Relaxed structures from a DFT study of these cases:
- an O vacancy with added H near the interface of amorphous Al2O3 on amorphous InGaZnO4
- an O vacancy near the interface of amorphous Al2O3 on amorphous InGaZnO4

They can include metastable forms and reference structures, such as a clean host or a free molecule. Learned potentials proposed many of the starting structures, and made any amorphous part.

A periodic cell (Al52Ga20HIn20O157Zn20, net moment 1 μB), relaxed in r2SCAN:
270
Lattice="11 0 0 0 11 0 0 0 25.6374" pbc="T T T"
O 7.566 9.489 0.227
O 0.28 9.922 0.24
Ga 8.291 3.76 0.317
In 2.563 3.956 0.498
Zn 6.956 0.269 0.704
Zn 3.544 0.562 0.686
O 5.721 7.184 0.69
Ga 5.681 5.292 1.091
O 8.953 5.336 1.109
In 3.571 7.518 1.078
O 1.384 7.723 1.137
In 9.405 9.096 1.058
O 5.845 3.239 1.18
In 10.939 6.15 1.178
O 3.827 5.394 1.313
O 9.07 2.666 1.614
Zn 10.978 2.897 1.648
O 3.332 9.835 1.595
O 0.403 0.973 1.747
O 3.094 2.225 1.662
Zn 1.455 9.638 1.855
O 0.914 4.48 2.196
O 5.838 0.335 2.374
O 9.634 7.553 2.548
O 8.779 10.628 2.452
Ga 5.791 2.164 2.605
O 6.363 5.521 2.902
Zn 8.444 5.817 2.969
Ga 10.359 0.305 3.093
O 4.262 7.71 3.083
Ga 2.835 2.059 3.456
Zn 8.854 2.869 3.513
O 0.386 9.73 3.518
In 4.252 9.899 3.49
O 1.036 6.723 3.734
O 7.128 2.167 3.891
O 4.589 2.738 3.933
Zn 4.958 4.73 4.04
Ga 1.297 4.881 3.998
Ga 10.716 7.984 3.999
In 7.363 10.949 4.13
O 2.913 0.397 4.175
In 6.034 7.353 4.22
O 9.344 4.546 4.27
Zn 2.861 7.129 4.295
O 1.608 3.019 4.382
O 6.018 9.403 4.436
O 10.086 1.465 4.498
O 3.17 5.196 4.623
O 7.899 6.867 4.984
Zn 1.595 10.238 5.04
O 2.93 8.865 5.118
Ga 5.693 2.421 5.54
O 8.749 10.054 5.456
Zn 0.093 2.929 5.67
O 6.162 4.259 5.718
O 10.588 8.07 5.809
O 0.78 4.896 5.931
O 6.543 0.875 5.951
In 8.257 4.971 5.965
O 5 6.88 6.036
In 2.723 4.056 6.432
In 9.761 0.51 6.5
O 4.114 2.365 6.619
In 8.599 8.228 6.564
O 0.809 10.731 6.749
Zn 0.208 6.504 6.788
In 3.843 8.328 6.924
Zn 2.711 0.924 7.129
O 9.702 2.607 7.053
O 1.459 2.513 7.199
Zn 5.485 5.475 7.259
O 4.115 10.4 7.345
O 9.241 6.226 7.426
O 1.72 7.65 7.612
H 7.597 4.206 7.69
In 6.322 10.808 7.684
O 6.994 8.788 7.777
Ga 0.796 9.269 7.91
O 3.961 4.549 8.086
O 8.411 0.374 8.154
In 8.095 2.498 8.528
O 6.075 1.929 8.627
Ga 4.375 2.706 8.564
O 10.107 9.018 8.65
In 0.198 3.061 8.816
O 4.259 8.265 9.035
O 3.309 1.17 9.126
Zn 8.356 5.509 9.081
O 6.152 5.915 9.103
Ga 3.865 10.178 9.264
O 1.96 9.736 9.353
O 10.9 1.134 9.574
O 9.336 3.852 9.634
Zn 2.247 7.533 9.554
In 6.353 8.107 9.651
O 5.677 10.408 9.818
O 1.667 3.896 10.004
In 9.333 10.893 10.019
Zn 1.619 0.518 10.088
Ga 4.751 5.252 10.22
Ga 9.999 7.891 10.172
O 8.304 7.095 10.27
O 4.538 3.394 10.38
O 0.493 6.889 10.386
Zn 6.081 1.285 10.551
O 8.043 1.502 10.582
O 3.273 6.374 10.685
Ga 2.869 3.005 11.187
O 9.797 9.356 11.339
In 1.178 5.297 11.611
O 2.163 1.397 11.681
In 9.169 2.815 11.751
O 3.411 9.342 11.777
O 5.497 5.912 11.889
Ga 4.257 7.491 11.908
Zn 7.572 6.286 12.018
O 5.925 8.474 11.952
O 5.2 1.216 12.236
O 10.95 3.637 12.261
O 8.145 4.532 12.407
Zn 5.03 10.313 12.363
O 2.834 4.242 12.526
O 10.103 1.033 12.768
Ga 0.929 1.25 13.022
Ga 9.825 8.948 13.143
O 8.328 7.75 13.249
Ga 2.316 9.097 13.283
Zn 4.377 4.919 13.368
O 0.575 8.262 13.419
O 3.317 7.329 13.459
O 0.55 5.601 13.64
Ga 5.918 2.039 13.675
O 7.777 2.172 13.749
Ga 6.707 8.439 13.77
O 1.557 10.735 13.869
O 5.874 3.851 13.987
Al 0.061 3.971 14.061
Al 7.757 4.048 14.056
O 6.265 10.192 14.054
O 0.99 2.486 14.336
O 9.516 9.927 14.646
Al 0.652 6.972 14.651
In 9.312 1.06 14.791
O 9.438 3.766 14.846
O 7.486 5.573 15.031
O 3.143 9.221 15.066
O 5.752 7.6 15.214
O 4.148 5.686 15.32
Al 3.676 7.498 15.293
O 5.323 1.45 15.366
O 10.233 7.234 15.643
Al 1.973 10.433 15.606
O 2.005 6.767 15.71
Al 6.191 10.929 15.659
O 3.084 3.393 15.827
Al 5.843 5.678 15.814
Al 8.66 6.489 16.047
Al 1.424 2.509 16.079
O 0.678 4.257 16.072
Al 2.473 5.044 16.068
Al 9.858 8.972 16.129
O 7.826 0.316 16.219
O 2.265 0.983 16.3
Al 4.606 2.754 16.408
O 8.197 8.236 16.365
O 0.52 9.655 16.358
O 10.548 1.861 16.487
Al 9.831 3.564 16.668
O 5.761 4.09 16.761
O 5.546 9.746 16.785
Al 6.523 8.21 16.927
O 8.084 2.802 17.248
O 8.938 5.137 17.19
O 3.975 7.66 17.284
O 6.654 6.379 17.362
Al 7.289 4.319 17.622
O 2.765 10.165 17.712
Al 7.902 1.146 17.777
O 2.532 5.212 17.843
O 4.311 1.933 17.927
Al 4.217 9.302 17.852
Al 2.653 1.048 18.141
O 1.556 2.575 18.055
Al 1.027 9.587 18.066
Al 2.749 6.874 18.328
O 10.332 3.51 18.497
O 10.185 9.093 18.496
O 6.49 0.527 18.65
Al 10.894 1.782 18.625
Al 1.166 4.302 18.63
O 1.386 7.948 18.555
O 6.745 8.495 18.71
O 0.88 0.199 18.824
O 9.329 0.804 18.753
O 0.128 5.747 18.878
Al 7.21 6.781 19.143
Al 9.467 5.046 19.207
O 7.474 4.742 19.331
O 8.951 6.837 19.319
Al 10.706 7.437 19.255
Al 5.126 1.514 19.474
O 4.564 9.343 19.64
Al 9.487 10.286 19.639
Al 6.39 9.965 19.793
O 3.346 0.894 19.892
O 3.465 6.739 19.944
O 1.879 4.245 20.34
O 5.956 6.389 20.349
O 0.452 1.914 20.44
O 5.993 2.804 20.458
O 8.004 10.161 20.508
Al 0.981 0.199 20.711
Al 4.85 7.763 20.746
Al 6.159 4.626 20.79
O 5.576 0.352 20.883
O 9.774 4.714 20.94
O 2.079 9.761 20.851
O 0.113 7.485 20.987
Al 3.768 10.479 20.951
Al 2.951 5.476 21.057
O 10.457 10.353 21.068
Al 1.295 3.001 21.473
O 6.206 8.775 21.468
O 4.38 4.579 21.64
Al 6.597 1.661 21.827
Al 0.056 5.792 21.807
Al 1.668 8.176 21.771
O 3.618 8.235 22.013
Al 7.593 9.618 22.142
O 1.824 6.282 22.153
O 8.266 2.344 22.255
O 7.192 4.861 22.304
Al 8.876 4.2 22.39
O 1.002 0.47 22.529
O 2.692 2.46 22.497
O 0.434 3.977 22.64
O 3.873 10.934 22.767
Al 4.141 3.375 22.921
Al 10.611 10.243 22.866
O 6.984 0.102 23.014
O 9.064 9.083 22.994
O 5.61 2.405 23.132
O 9.788 5.95 23.086
Al 2.47 0.858 23.307
O 0.767 8.858 23.275
O 5.026 6.437 23.629
Al 4.145 7.907 23.642
Al 6.582 5.759 23.717
Al 9.279 7.469 23.769
Al 5.351 10.827 23.76
Al 8.707 1.731 23.878
O 10.002 0.54 24.185
O 9.312 3.553 24.209
O 7.581 7.168 24.201
Al 0.097 3.945 24.335
O 5.357 9.12 24.266
O 4.053 3.478 24.69
O 2.826 8.05 24.77
O 2.147 0.555 24.97
Al 5.712 2.65 25.026
Al 1.041 8.4 25.017
O 6.692 4.605 25.098
O 5.197 0.817 25.242
O 7.503 1.96 25.185
O 0.986 5.162 25.222
O 10.264 7.67 25.235
Al 6.558 8.219 25.218
O 0.579 2.588 25.355
Al 0.441 0.752 25.508

A periodic cell (Al52Ga20HIn20O157Zn20, charge +1), relaxed in r2SCAN:
270
Lattice="11 0 0 0 11 0 0 0 25.6374" pbc="T T T"
O 7.561 9.482 0.247
Ga 8.295 3.749 0.318
O 0.273 9.918 0.258
In 2.568 3.953 0.498
Zn 6.929 0.259 0.686
Zn 3.536 0.558 0.677
O 5.725 7.186 0.709
Ga 5.685 5.293 1.092
O 8.958 5.325 1.116
In 3.574 7.511 1.081
O 1.385 7.718 1.149
In 9.402 9.09 1.064
O 5.847 3.236 1.192
In 10.939 6.144 1.168
O 3.831 5.387 1.333
O 9.069 2.658 1.628
Zn 10.978 2.895 1.645
O 3.335 9.836 1.605
O 3.093 2.219 1.663
O 0.407 0.972 1.758
Zn 1.459 9.636 1.856
O 0.905 4.479 2.208
O 5.847 0.324 2.387
O 8.792 10.603 2.491
Ga 5.802 2.153 2.608
O 9.635 7.544 2.557
O 6.37 5.527 2.915
Zn 8.449 5.805 2.965
Ga 10.369 0.302 3.103
O 4.271 7.71 3.09
Ga 2.843 2.05 3.454
Zn 8.856 2.864 3.522
O 0.395 9.725 3.527
In 4.265 9.898 3.488
O 1.046 6.721 3.757
O 7.133 2.153 3.904
O 4.598 2.727 3.936
Zn 4.96 4.718 4.029
Ga 1.305 4.878 4
Ga 10.724 7.98 3.997
In 7.376 10.939 4.145
O 2.924 0.392 4.184
In 6.039 7.35 4.225
O 9.332 4.543 4.282
Zn 2.872 7.126 4.297
O 1.625 3.013 4.393
O 10.092 1.453 4.518
O 6.024 9.4 4.452
O 3.177 5.19 4.624
O 7.895 6.878 5.01
Zn 1.605 10.231 5.037
O 2.94 8.861 5.124
Ga 5.706 2.412 5.54
O 8.748 10.054 5.499
Zn 0.098 2.912 5.672
O 6.161 4.254 5.721
O 10.591 8.064 5.807
O 0.784 4.879 5.935
O 6.569 0.875 5.971
In 8.246 4.981 5.969
O 5.002 6.876 6.039
In 2.729 4.024 6.41
In 9.768 0.501 6.533
O 4.124 2.343 6.616
In 8.619 8.225 6.596
O 0.815 10.717 6.745
Zn 0.219 6.497 6.77
In 3.856 8.328 6.923
Zn 2.726 0.911 7.133
O 9.709 2.589 7.066
O 1.464 2.493 7.198
Zn 5.475 5.466 7.261
O 4.128 10.392 7.344
O 9.252 6.223 7.429
O 1.731 7.645 7.602
H 7.611 4.213 7.683
In 6.341 10.8 7.693
O 7.001 8.776 7.791
Ga 0.803 9.259 7.905
O 3.95 4.534 8.061
O 8.426 0.36 8.195
In 8.099 2.492 8.537
O 6.082 1.931 8.63
Ga 4.379 2.704 8.56
O 10.112 8.996 8.621
In 0.204 3.051 8.818
O 4.265 8.261 9.027
O 3.326 1.155 9.125
Zn 8.358 5.505 9.084
O 6.145 5.909 9.104
O 1.968 9.726 9.342
Ga 3.877 10.169 9.265
O 10.927 1.104 9.528
Zn 2.247 7.521 9.545
O 9.343 3.848 9.627
In 6.347 8.098 9.66
O 5.697 10.399 9.802
O 1.661 3.902 9.998
Zn 1.64 0.505 10.089
In 9.35 10.934 10.08
Ga 4.756 5.252 10.242
Ga 9.995 7.893 10.154
O 8.3 7.1 10.257
O 4.53 3.397 10.37
O 0.484 6.886 10.367
Zn 6.075 1.281 10.55
O 8.038 1.519 10.589
O 3.278 6.379 10.678
Ga 2.862 3.015 11.186
O 9.786 9.352 11.323
In 1.159 5.299 11.611
O 2.16 1.405 11.67
In 9.157 2.829 11.774
O 3.414 9.353 11.763
O 5.496 5.918 11.894
Ga 4.256 7.495 11.907
O 5.929 8.476 11.929
Zn 7.57 6.302 12.027
O 5.198 1.217 12.228
O 10.95 3.631 12.263
O 8.142 4.551 12.402
Zn 5.016 10.317 12.388
O 2.829 4.258 12.516
O 10.098 1.012 12.721
Ga 0.921 1.249 13.009
Ga 9.827 8.958 13.14
O 8.326 7.767 13.233
Ga 2.314 9.101 13.275
Zn 4.366 4.92 13.384
O 3.31 7.341 13.449
O 0.57 8.267 13.399
O 0.526 5.612 13.624
Ga 5.922 2.042 13.666
O 7.784 2.178 13.72
Ga 6.708 8.445 13.773
O 1.555 10.738 13.856
O 5.875 3.852 13.972
O 6.255 10.196 14.046
Al 0.06 3.978 14.074
Al 7.75 4.063 14.053
O 0.971 2.475 14.328
Al 0.641 6.98 14.641
O 9.515 9.938 14.639
In 9.312 1.067 14.782
O 9.426 3.766 14.839
O 7.48 5.589 15.02
O 3.144 9.23 15.053
O 5.747 7.611 15.205
O 4.147 5.695 15.311
Al 3.67 7.507 15.29
O 5.322 1.458 15.353
O 10.225 7.245 15.635
Al 1.973 10.44 15.6
O 2 6.772 15.692
Al 6.184 10.935 15.656
O 3.08 3.401 15.811
Al 5.841 5.694 15.815
O 0.673 4.263 16.035
Al 8.653 6.499 16.047
Al 1.419 2.513 16.07
Al 2.465 5.05 16.06
Al 9.855 8.982 16.132
O 7.821 0.325 16.208
O 2.266 0.991 16.291
O 0.52 9.661 16.347
Al 4.603 2.763 16.399
O 8.191 8.249 16.353
O 10.54 1.866 16.477
Al 9.815 3.564 16.666
O 5.76 4.1 16.75
O 5.541 9.752 16.782
Al 6.523 8.222 16.928
O 8.078 2.806 17.245
O 8.931 5.141 17.183
O 3.967 7.665 17.277
O 6.653 6.392 17.357
Al 7.283 4.321 17.621
O 2.763 10.172 17.701
Al 7.898 1.148 17.772
O 2.52 5.216 17.834
O 4.311 1.942 17.919
Al 4.213 9.306 17.851
O 1.551 2.582 18.044
Al 2.653 1.055 18.132
Al 1.025 9.592 18.056
Al 2.744 6.877 18.327
O 10.329 3.515 18.49
O 10.179 9.097 18.48
O 6.487 0.532 18.647
Al 10.892 1.785 18.623
Al 1.165 4.304 18.638
O 1.383 7.955 18.552
O 9.327 0.806 18.746
O 6.742 8.502 18.71
O 0.879 0.202 18.82
O 0.128 5.75 18.883
Al 7.207 6.788 19.143
Al 9.465 5.051 19.204
O 7.469 4.75 19.329
O 8.95 6.842 19.312
Al 10.705 7.442 19.251
Al 5.125 1.524 19.469
O 4.56 9.348 19.64
Al 9.483 10.287 19.633
Al 6.387 9.972 19.793
O 3.347 0.903 19.883
O 3.462 6.74 19.942
O 1.883 4.242 20.343
O 0.451 1.916 20.435
O 5.955 6.397 20.353
O 5.99 2.813 20.46
O 8.002 10.164 20.508
Al 0.978 0.2 20.707
Al 4.845 7.769 20.746
Al 6.157 4.633 20.793
O 5.574 0.361 20.883
O 9.769 4.721 20.939
O 2.083 9.767 20.857
Al 3.768 10.493 20.945
O 0.11 7.492 20.985
Al 2.949 5.479 21.06
O 10.456 10.349 21.062
Al 1.293 3 21.475
O 6.198 8.785 21.474
O 4.38 4.588 21.651
Al 6.595 1.668 21.825
Al 0.05 5.798 21.803
Al 1.667 8.178 21.771
O 3.613 8.221 22.02
Al 7.592 9.621 22.14
O 1.815 6.28 22.154
O 8.265 2.347 22.259
O 7.192 4.862 22.31
Al 8.878 4.198 22.391
O 0.992 0.474 22.528
O 2.689 2.461 22.505
O 0.421 3.967 22.639
O 3.87 10.935 22.766
Al 4.139 3.376 22.924
Al 10.608 10.241 22.861
O 6.988 0.107 23.019
O 9.061 9.084 22.997
O 5.609 2.405 23.138
O 9.79 5.949 23.093
Al 2.463 0.854 23.304
O 0.766 8.859 23.281
Al 4.144 7.908 23.648
Al 6.585 5.758 23.724
O 5.03 6.441 23.664
Al 9.279 7.469 23.77
Al 5.349 10.828 23.754
Al 8.7 1.722 23.878
O 9.999 0.535 24.194
O 9.309 3.547 24.222
O 7.585 7.165 24.214
Al 0.097 3.937 24.335
O 5.355 9.124 24.275
O 4.056 3.479 24.697
O 2.826 8.053 24.782
O 2.138 0.542 24.969
Al 5.713 2.652 25.028
Al 1.04 8.401 25.02
O 6.693 4.603 25.11
O 5.195 0.815 25.245
O 7.501 1.956 25.193
O 0.99 5.151 25.227
O 10.263 7.668 25.243
Al 6.554 8.214 25.221
O 0.58 2.584 25.364
Al 0.434 0.748 25.509

A periodic cell (Al52Ga20HIn20O157Zn20, charge +3), relaxed in r2SCAN:
270
Lattice="11 0 0 0 11 0 0 0 25.6374" pbc="T T T"
Ga 8.242 3.625 0.326
In 2.437 3.915 0.345
O 7.475 9.488 0.319
O 0.247 9.899 0.301
Zn 3.44 0.541 0.606
O 5.653 7.195 0.674
Zn 6.865 0.286 0.769
Ga 5.678 5.283 0.881
O 8.871 5.271 1.034
In 10.856 6.142 1.033
In 3.515 7.484 1.037
In 9.366 9.09 1.009
O 1.364 7.686 1.146
O 5.828 3.085 1.179
O 3.787 5.306 1.228
O 2.916 2.192 1.504
O 3.275 9.886 1.648
O 9.066 2.627 1.687
Zn -0.001 2.911 1.719
O 0.386 0.948 1.793
Zn 1.396 9.536 1.93
O 0.885 4.62 2.091
O 9.675 7.552 2.464
O 8.835 10.511 2.55
O 6.016 0.376 2.683
O 6.148 5.325 2.7
Ga 5.808 2.267 2.79
Zn 8.416 5.748 2.811
O 4.197 7.684 3.03
Zn 4.247 4.659 3.057
Ga 10.402 0.259 3.153
Ga 2.696 2.036 3.288
In 4.317 9.873 3.43
Zn 8.965 2.902 3.581
O 0.414 9.678 3.678
O 4.333 2.835 3.757
O 7.089 2.792 4.011
O 1.298 2.934 4.02
Ga 0.931 4.874 3.973
In 5.954 6.981 4
O 9.89 4.549 4.133
O 0.985 6.829 4.093
Ga 10.509 7.982 4.059
In 7.499 10.579 4.186
O 3.012 0.452 4.273
O 2.992 5.213 4.381
Zn 2.868 7.181 4.388
O 9.977 1.396 4.544
O 7.869 6.507 4.503
O 5.998 9.161 4.558
O 3.199 8.931 5.18
Zn 1.712 10.133 5.188
O 9.014 9.716 5.437
Zn 0.401 2.738 5.715
Ga 6.639 2.603 5.775
In 8.908 5.287 5.813
O 10.106 7.259 5.755
O 7.262 0.828 5.926
O 5.08 6.657 5.887
Zn 3.695 1.13 6.016
O 0.936 4.76 6.018
In 3.065 4.107 6.121
In 9.759 0.425 6.444
O 4.902 2.659 6.424
Zn 0.858 6.616 6.418
In 4.907 8.684 6.449
O 2.175 2.235 6.64
O 7.83 3.683 6.69
O 0.681 10.567 6.716
In 8.89 8.339 7.047
O 4.642 10.723 7.051
O 10.439 2.292 7.365
O 1.552 7.836 7.616
Zn 5.111 6.049 7.708
O 6.997 8.857 7.696
O 8.885 6.16 7.812
In 6.74 10.995 7.817
O 3.912 4.555 7.948
H 9.77 6 8.189
Ga 0.853 9.515 8.219
O 8.757 0.371 8.318
In 8.509 2.574 8.437
Ga 4.685 2.886 8.419
O 4.584 7.941 8.39
In 1.253 2.046 8.559
O 6.356 2.003 8.621
O 10.131 8.852 8.695
Ga 3.997 10.705 8.812
O 3.453 1.477 8.998
Zn 2.745 7.537 9.051
O 2.533 9.663 9.175
O 6.035 5.902 9.424
O 0.53 0.236 9.531
Zn 7.904 5.461 9.542
In 6.254 8.24 9.71
O 5.639 10.434 9.681
O 9.015 3.994 9.782
O 1.661 3.546 9.905
O 4.716 3.405 10.302
O 0.241 6.611 10.322
Ga 9.925 7.808 10.273
O 8.108 7.283 10.379
In 9.667 0.111 10.48
Zn 6.197 1.412 10.546
O 8.136 1.49 10.611
Ga 4.704 5.226 10.645
O 3.396 6.618 10.562
Zn 2.045 10.692 10.799
Ga 3.011 2.861 11.011
O 9.87 9.283 11.408
In 1.046 5.106 11.451
O 2.264 1.349 11.728
In 9.031 2.991 11.732
O 5.726 8.615 11.941
O 3.162 9.495 11.905
Ga 4.143 7.559 12.003
O 3.011 4.371 12.119
O 5.214 1.267 12.163
O 5.401 6.022 12.197
Zn 7.444 6.418 12.18
O 10.882 3.572 12.284
Zn 4.858 10.416 12.426
O 10.142 0.956 12.489
O 8.056 4.666 12.463
Ga 0.91 1.283 12.988
Ga 9.752 8.946 13.216
O 8.174 7.877 13.297
Ga 2.155 9.079 13.436
Zn 4.229 4.868 13.527
O 3.184 7.394 13.509
O 0.463 8.225 13.473
O 0.637 5.54 13.593
Ga 5.904 2.015 13.677
O 7.782 2.191 13.686
Ga 6.558 8.535 13.827
O 1.42 10.758 13.921
O 5.815 3.816 13.972
Al 10.995 3.988 14.088
Al 7.668 4.101 14.089
O 6.105 10.279 14.075
O 0.902 2.482 14.321
Al 0.563 6.897 14.647
O 9.458 9.983 14.675
In 9.237 1.075 14.809
O 9.354 3.819 14.84
O 7.376 5.622 15.042
O 3.061 9.26 15.13
O 5.646 7.657 15.244
O 4.064 5.719 15.336
O 5.241 1.494 15.359
Al 3.576 7.533 15.357
O 10.127 7.226 15.609
O 1.905 6.783 15.738
Al 1.892 10.471 15.668
Al 6.071 10.973 15.711
O 3.003 3.432 15.776
Al 5.757 5.749 15.863
O 0.59 4.272 16.036
Al 1.339 2.525 16.075
Al 2.367 5.065 16.091
Al 8.555 6.516 16.078
O 7.724 0.345 16.21
Al 9.798 8.979 16.164
O 2.216 1.029 16.304
O 10.461 1.881 16.438
Al 4.521 2.797 16.407
O 8.126 8.278 16.37
O 0.448 9.662 16.378
Al 9.738 3.581 16.67
O 5.677 4.136 16.762
O 5.455 9.768 16.82
Al 6.467 8.262 16.966
O 8.001 2.811 17.226
O 8.848 5.148 17.194
O 3.88 7.664 17.304
O 6.59 6.431 17.374
Al 7.208 4.318 17.628
O 2.679 10.188 17.705
Al 7.821 1.159 17.779
O 4.234 1.974 17.926
O 2.448 5.207 17.855
Al 4.119 9.309 17.872
O 1.466 2.59 18.043
Al 2.582 1.074 18.146
Al 0.951 9.587 18.085
Al 2.665 6.867 18.358
O 10.247 3.512 18.486
O 10.104 9.087 18.482
O 6.409 0.545 18.649
O 1.315 7.956 18.589
O 9.256 0.805 18.734
Al 10.815 1.79 18.651
Al 1.091 4.303 18.665
O 6.689 8.519 18.737
O 0.803 0.206 18.821
O 0.056 5.747 18.886
Al 9.389 5.051 19.207
Al 7.143 6.799 19.163
O 7.394 4.747 19.329
O 8.881 6.841 19.326
Al 10.633 7.437 19.275
Al 5.051 1.529 19.472
O 4.488 9.344 19.649
Al 9.409 10.287 19.627
Al 6.316 9.981 19.805
O 3.284 0.903 19.885
O 3.4 6.722 19.958
O 0.375 1.911 20.431
O 1.821 4.229 20.356
O 5.893 6.396 20.366
O 5.925 2.804 20.464
O 7.933 10.186 20.511
Al 0.904 0.19 20.699
Al 4.781 7.764 20.745
Al 6.097 4.625 20.783
O 5.509 0.354 20.891
O 9.7 4.709 20.93
O 2.017 9.761 20.855
Al 3.7 10.486 20.948
O 0.04 7.475 21.008
Al 2.894 5.46 21.079
O 10.388 10.329 21.052
Al 1.231 2.975 21.475
O 6.138 8.783 21.477
O 4.332 4.568 21.66
Al 6.548 1.647 21.802
Al 10.988 5.769 21.806
Al 1.609 8.161 21.769
O 3.551 8.21 22.017
Al 7.544 9.607 22.132
O 8.212 2.312 22.233
O 1.752 6.259 22.163
O 7.139 4.832 22.29
Al 8.822 4.148 22.374
O 0.913 0.482 22.506
O 2.631 2.444 22.501
O 0.322 3.919 22.619
Al 10.555 10.228 22.849
O 3.812 10.918 22.771
Al 4.105 3.327 22.903
O 6.977 0.099 23.029
O 9.009 9.06 22.987
O 5.548 2.312 23.148
O 9.726 5.905 23.1
Al 2.392 0.83 23.278
O 0.728 8.87 23.278
Al 4.113 7.912 23.632
Al 6.546 5.747 23.683
O 4.986 6.433 23.682
Al 9.23 7.442 23.738
Al 5.314 10.835 23.736
Al 8.614 1.636 23.845
O 9.944 0.487 24.208
O 9.222 3.485 24.212
O 7.54 7.151 24.221
O 5.327 9.125 24.244
Al 10.985 3.895 24.308
O 4.019 3.442 24.674
O 2.796 8.074 24.774
O 2.045 0.504 24.93
Al 5.648 2.576 25.045
Al 1.013 8.424 25.007
O 6.631 4.544 25.051
O 0.914 5.147 25.105
O 7.466 1.895 25.206
O 10.231 7.673 25.2
Al 6.511 8.228 25.203
O 5.16 0.744 25.288
O 0.501 2.578 25.381
Al 0.371 0.735 25.528
